Relaxed structures from a DFT study of CH3CH2CHCH2 adsorbed on Rh(211)

They can include metastable forms and reference structures, such as a clean host or a free molecule. Learned potentials proposed many of the starting structures, and made any amorphous part.

A slab (C4H8Rh72), relaxed in rev-vdW-DF2 with the first 36 atoms held:
84
Lattice="10.4379 0 0 -2.0876 10.227 0 0 0 25" pbc="T T F"
Rh 9.394 0.852 6
Rh 7.307 2.557 6
Rh 5.219 4.261 6
Rh 3.131 5.966 6
Rh 1.044 7.67 6
Rh -1.044 9.375 6
Rh 3.479 0 6.778
Rh 1.392 1.704 6.778
Rh -0.696 3.409 6.778
Rh 7.654 5.114 6.778
Rh 5.567 6.818 6.778
Rh 3.479 8.523 6.778
Rh 5.915 0.852 7.556
Rh 3.827 2.557 7.556
Rh 1.74 4.261 7.556
Rh -0.348 5.966 7.556
Rh 8.002 7.67 7.556
Rh 5.915 9.375 7.556
Rh 0 0 8.334
Rh 8.35 1.704 8.334
Rh 6.263 3.409 8.334
Rh 4.175 5.114 8.334
Rh 2.088 6.818 8.334
Rh 0 8.523 8.334
Rh 2.436 0.852 9.112
Rh 0.348 2.557 9.112
Rh 8.698 4.261 9.112
Rh 6.611 5.966 9.112
Rh 4.523 7.67 9.112
Rh 2.436 9.375 9.112
Rh 6.959 0 9.89
Rh 4.871 1.704 9.89
Rh 2.783 3.409 9.89
Rh 0.696 5.114 9.89
Rh -1.392 6.818 9.89
Rh 6.959 8.523 9.89
Rh 9.379 0.837 10.657
Rh 7.293 2.542 10.653
Rh 5.207 4.248 10.657
Rh 3.119 5.952 10.657
Rh 1.033 7.653 10.657
Rh -1.052 9.361 10.655
Rh 1.371 1.683 11.396
Rh 9.721 3.389 11.393
Rh 7.632 5.091 11.397
Rh 5.55 6.795 11.399
Rh 3.466 8.498 11.397
Rh 1.377 10.204 11.396
Rh 5.921 0.844 12.182
Rh 3.824 2.558 12.176
Rh 1.733 4.265 12.179
Rh -0.369 5.978 12.202
Rh 8.007 7.673 12.182
Rh 5.93 9.36 12.209
Rh 8.35 1.703 13.033
Rh 6.259 3.403 13.04
Rh 4.171 5.112 13.043
Rh 2.088 6.821 13.042
Rh 0.005 8.532 13.032
Rh 8.348 10.224 13.024
Rh 2.429 0.848 13.694
Rh 0.342 2.55 13.693
Rh 8.686 4.237 13.689
Rh 6.594 5.938 13.688
Rh 4.508 7.662 13.7
Rh 2.427 9.368 13.695
Rh 4.833 1.664 14.414
Rh 2.745 3.367 14.417
Rh 0.659 5.068 14.412
Rh 9.043 6.764 14.444
Rh 4.825 10.196 14.419
Rh 6.911 8.497 14.492
H 9.423 1.428 15.859
H -1.245 9.944 16.111
C 7.762 7.552 16.269
H 8.868 7.343 16.381
C 7.362 8.898 16.544
H 7.128 6.729 16.608
C 9.837 1.167 16.85
C 8.357 9.995 16.832
H 6.393 9.017 17.049
H 0.154 1.924 17.109
H 9.016 1.239 17.581
H -1.64 9.78 17.827

A slab (C4H8Rh72), relaxed in rev-vdW-DF2 with the first 36 atoms held:
84
Lattice="10.4379 0 0 -2.0876 10.227 0 0 0 25" pbc="T T F"
Rh 9.394 0.852 6
Rh 7.307 2.557 6
Rh 5.219 4.261 6
Rh 3.131 5.966 6
Rh 1.044 7.67 6
Rh -1.044 9.375 6
Rh 3.479 0 6.778
Rh 1.392 1.704 6.778
Rh -0.696 3.409 6.778
Rh 7.654 5.114 6.778
Rh 5.567 6.818 6.778
Rh 3.479 8.523 6.778
Rh 5.915 0.852 7.556
Rh 3.827 2.557 7.556
Rh 1.74 4.261 7.556
Rh -0.348 5.966 7.556
Rh 8.002 7.67 7.556
Rh 5.915 9.375 7.556
Rh 0 0 8.334
Rh 8.35 1.704 8.334
Rh 6.263 3.409 8.334
Rh 4.175 5.114 8.334
Rh 2.088 6.818 8.334
Rh 0 8.523 8.334
Rh 2.436 0.852 9.112
Rh 0.348 2.557 9.112
Rh 8.698 4.261 9.112
Rh 6.611 5.966 9.112
Rh 4.523 7.67 9.112
Rh 2.436 9.375 9.112
Rh 6.959 0 9.89
Rh 4.871 1.704 9.89
Rh 2.783 3.409 9.89
Rh 0.696 5.114 9.89
Rh -1.392 6.818 9.89
Rh 6.959 8.523 9.89
Rh 9.384 0.838 10.656
Rh 7.294 2.54 10.654
Rh 5.206 4.243 10.659
Rh 3.121 5.954 10.655
Rh 1.029 7.657 10.655
Rh -1.055 9.361 10.657
Rh 1.375 1.683 11.402
Rh 9.726 3.383 11.399
Rh 7.642 5.092 11.393
Rh 5.55 6.794 11.397
Rh 3.46 8.505 11.397
Rh 1.37 10.209 11.399
Rh 5.901 0.86 12.189
Rh 3.814 2.563 12.219
Rh 1.741 4.267 12.18
Rh -0.332 5.948 12.195
Rh 8.008 7.667 12.178
Rh 5.914 9.375 12.176
Rh 8.345 1.703 13.04
Rh 6.271 3.419 13.027
Rh 4.174 5.11 13.033
Rh 2.096 6.827 13.027
Rh 0.002 8.524 13.044
Rh 8.348 10.224 13.044
Rh 2.422 0.832 13.7
Rh 0.323 2.536 13.695
Rh 8.682 4.249 13.691
Rh 6.607 5.958 13.693
Rh 4.522 7.659 13.693
Rh 2.434 9.362 13.693
Rh 4.867 1.672 14.434
Rh 0.65 5.114 14.44
Rh 9.009 6.773 14.411
Rh 6.928 8.475 14.415
Rh 4.848 10.168 14.408
Rh 2.762 3.349 14.491
C 1.797 4.233 16.266
H 1.5 5.321 16.279
H 4.724 1.345 16.375
H 3.889 4.808 16.353
C 3.192 3.965 16.465
H 5.689 2.89 16.669
H 1.079 3.569 16.758
C 4.937 2.201 17.085
C 3.634 2.909 17.451
H 2.83 2.167 17.587
H 5.393 1.686 17.945
H 3.767 3.408 18.431

A slab (C4H8Rh72), relaxed in rev-vdW-DF2 with the first 36 atoms held:
84
Lattice="10.4379 0 0 -2.0876 10.227 0 0 0 25" pbc="T T F"
Rh 9.394 0.852 6
Rh 7.307 2.557 6
Rh 5.219 4.261 6
Rh 3.131 5.966 6
Rh 1.044 7.67 6
Rh -1.044 9.375 6
Rh 3.479 0 6.778
Rh 1.392 1.704 6.778
Rh -0.696 3.409 6.778
Rh 7.654 5.114 6.778
Rh 5.567 6.818 6.778
Rh 3.479 8.523 6.778
Rh 5.915 0.852 7.556
Rh 3.827 2.557 7.556
Rh 1.74 4.261 7.556
Rh -0.348 5.966 7.556
Rh 8.002 7.67 7.556
Rh 5.915 9.375 7.556
Rh 0 0 8.334
Rh 8.35 1.704 8.334
Rh 6.263 3.409 8.334
Rh 4.175 5.114 8.334
Rh 2.088 6.818 8.334
Rh 0 8.523 8.334
Rh 2.436 0.852 9.112
Rh 0.348 2.557 9.112
Rh 8.698 4.261 9.112
Rh 6.611 5.966 9.112
Rh 4.523 7.67 9.112
Rh 2.436 9.375 9.112
Rh 6.959 0 9.89
Rh 4.871 1.704 9.89
Rh 2.783 3.409 9.89
Rh 0.696 5.114 9.89
Rh -1.392 6.818 9.89
Rh 6.959 8.523 9.89
Rh 9.384 0.834 10.654
Rh 7.296 2.541 10.654
Rh 5.208 4.249 10.654
Rh 3.118 5.952 10.659
Rh 1.032 7.656 10.657
Rh -1.053 9.361 10.657
Rh 1.373 1.681 11.398
Rh 9.729 3.383 11.398
Rh 7.636 5.087 11.396
Rh 5.547 6.795 11.396
Rh 3.458 8.501 11.399
Rh 1.376 10.205 11.399
Rh 5.914 0.858 12.192
Rh 3.83 2.566 12.177
Rh 1.749 4.259 12.184
Rh -0.345 5.961 12.178
Rh 8.003 7.667 12.175
Rh 5.907 9.373 12.184
Rh 8.35 1.703 13.023
Rh 6.262 3.402 13.03
Rh 4.174 5.109 13.039
Rh 2.087 6.815 13.045
Rh 0 8.52 13.044
Rh -2.088 10.224 13.044
Rh 2.415 0.833 13.697
Rh 0.338 2.549 13.7
Rh 8.692 4.248 13.693
Rh 6.607 5.952 13.692
Rh 4.518 7.657 13.694
Rh 2.434 9.359 13.7
Rh 0.654 5.076 14.414
Rh 9.011 6.769 14.414
Rh 6.932 8.467 14.413
Rh 4.864 10.176 14.428
Rh 4.81 1.64 14.459
Rh 2.76 3.342 14.462
H 7.608 1.303 15.996
H 6.694 3.651 16.065
C 3.888 3.355 16.273
H 4.185 4.413 16.323
C 4.974 2.395 16.416
C 6.351 2.899 16.801
H 2.972 3.12 16.847
H 4.689 1.462 16.937
C 7.396 1.807 16.974
H 8.363 2.212 17.306
H 7.071 1.037 17.689
H 6.245 3.445 17.76

A slab (C4H8Rh72), relaxed in rev-vdW-DF2 with the first 36 atoms held:
84
Lattice="10.4379 0 0 -2.0876 10.227 0 0 0 25" pbc="T T F"
Rh 9.394 0.852 6
Rh 7.307 2.557 6
Rh 5.219 4.261 6
Rh 3.131 5.966 6
Rh 1.044 7.67 6
Rh -1.044 9.375 6
Rh 3.479 0 6.778
Rh 1.392 1.704 6.778
Rh -0.696 3.409 6.778
Rh 7.654 5.114 6.778
Rh 5.567 6.818 6.778
Rh 3.479 8.523 6.778
Rh 5.915 0.852 7.556
Rh 3.827 2.557 7.556
Rh 1.74 4.261 7.556
Rh -0.348 5.966 7.556
Rh 8.002 7.67 7.556
Rh 5.915 9.375 7.556
Rh 0 0 8.334
Rh 8.35 1.704 8.334
Rh 6.263 3.409 8.334
Rh 4.175 5.114 8.334
Rh 2.088 6.818 8.334
Rh 0 8.523 8.334
Rh 2.436 0.852 9.112
Rh 0.348 2.557 9.112
Rh 8.698 4.261 9.112
Rh 6.611 5.966 9.112
Rh 4.523 7.67 9.112
Rh 2.436 9.375 9.112
Rh 6.959 0 9.89
Rh 4.871 1.704 9.89
Rh 2.783 3.409 9.89
Rh 0.696 5.114 9.89
Rh -1.392 6.818 9.89
Rh 6.959 8.523 9.89
Rh 9.382 0.84 10.655
Rh 7.294 2.543 10.657
Rh 5.208 4.244 10.654
Rh 3.121 5.952 10.653
Rh 1.028 7.656 10.659
Rh -1.059 9.359 10.656
Rh 1.369 1.684 11.399
Rh 9.723 3.389 11.399
Rh 7.64 5.088 11.4
Rh 5.553 6.796 11.395
Rh 3.458 8.501 11.397
Rh 1.37 10.21 11.396
Rh 5.908 0.856 12.178
Rh 3.808 2.571 12.201
Rh 1.742 4.258 12.172
Rh -0.338 5.949 12.219
Rh 8.011 7.659 12.189
Rh 5.915 9.377 12.177
Rh 10.436 0.004 13.043
Rh 8.348 1.704 13.044
Rh 6.256 3.41 13.043
Rh 4.176 5.125 13.025
Rh 2.089 6.819 13.027
Rh 0.002 8.525 13.034
Rh 2.423 0.831 13.694
Rh 0.334 2.551 13.694
Rh 8.678 4.245 13.697
Rh 6.595 5.96 13.693
Rh 4.513 7.667 13.692
Rh 2.427 9.367 13.695
Rh 4.831 1.654 14.413
Rh 2.777 3.357 14.441
Rh 9.003 6.797 14.428
Rh 6.908 8.487 14.409
Rh 4.83 10.188 14.415
Rh 0.672 5.113 14.495
C 1.991 4.635 16.2
H 2.816 5.343 16.333
H -1.056 7.486 16.283
H 2.248 3.567 16.442
C 0.683 5.064 16.612
H -0.035 4.284 16.899
H 1.253 7.107 16.974
C 0.514 6.375 17.341
C -0.89 6.964 17.269
H 8.766 6.205 17.412
H -1.042 7.764 18.008
H 0.762 6.19 18.406

A slab (C4H8Rh72), relaxed in rev-vdW-DF2 with the first 36 atoms held:
84
Lattice="10.4379 0 0 -2.0876 10.227 0 0 0 25" pbc="T T F"
Rh 9.394 0.852 6
Rh 7.307 2.557 6
Rh 5.219 4.261 6
Rh 3.131 5.966 6
Rh 1.044 7.67 6
Rh -1.044 9.375 6
Rh 3.479 0 6.778
Rh 1.392 1.704 6.778
Rh -0.696 3.409 6.778
Rh 7.654 5.114 6.778
Rh 5.567 6.818 6.778
Rh 3.479 8.523 6.778
Rh 5.915 0.852 7.556
Rh 3.827 2.557 7.556
Rh 1.74 4.261 7.556
Rh -0.348 5.966 7.556
Rh 8.002 7.67 7.556
Rh 5.915 9.375 7.556
Rh 0 0 8.334
Rh 8.35 1.704 8.334
Rh 6.263 3.409 8.334
Rh 4.175 5.114 8.334
Rh 2.088 6.818 8.334
Rh 0 8.523 8.334
Rh 2.436 0.852 9.112
Rh 0.348 2.557 9.112
Rh 8.698 4.261 9.112
Rh 6.611 5.966 9.112
Rh 4.523 7.67 9.112
Rh 2.436 9.375 9.112
Rh 6.959 0 9.89
Rh 4.871 1.704 9.89
Rh 2.783 3.409 9.89
Rh 0.696 5.114 9.89
Rh -1.392 6.818 9.89
Rh 6.959 8.523 9.89
Rh 9.383 0.839 10.655
Rh 7.294 2.543 10.657
Rh 5.207 4.245 10.653
Rh 3.121 5.953 10.655
Rh 1.028 7.656 10.661
Rh -1.057 9.359 10.656
Rh 1.37 1.683 11.398
Rh 9.721 3.389 11.399
Rh 7.64 5.087 11.4
Rh 5.551 6.797 11.393
Rh 3.46 8.505 11.395
Rh 1.369 10.208 11.397
Rh 5.906 0.857 12.179
Rh 3.805 2.57 12.204
Rh 1.738 4.258 12.174
Rh -0.331 5.95 12.212
Rh 8.01 7.661 12.183
Rh 5.913 9.377 12.176
Rh 10.435 -0.001 13.043
Rh 8.347 1.701 13.037
Rh 6.25 3.409 13.037
Rh 4.176 5.127 13.025
Rh 2.092 6.821 13.027
Rh 0 8.519 13.041
Rh 2.424 0.83 13.695
Rh 0.339 2.538 13.688
Rh 8.669 4.251 13.698
Rh 6.595 5.964 13.693
Rh 4.518 7.668 13.692
Rh 2.429 9.367 13.695
Rh 4.833 1.654 14.414
Rh 2.788 3.368 14.446
Rh 8.993 6.784 14.418
Rh 6.921 8.485 14.414
Rh 4.833 10.188 14.415
Rh 0.657 5.078 14.483
H 8.327 3.723 15.932
C 1.9 4.644 16.214
H 2.402 3.644 16.401
H 2.556 5.497 16.403
H 0.087 2.606 16.454
C 0.52 4.708 16.59
C -0.243 3.486 17.04
C 8.679 3.617 16.982
H 0.184 5.651 17.044
H 8.182 2.726 17.393
H 8.324 4.502 17.532
H 0.057 3.284 18.088
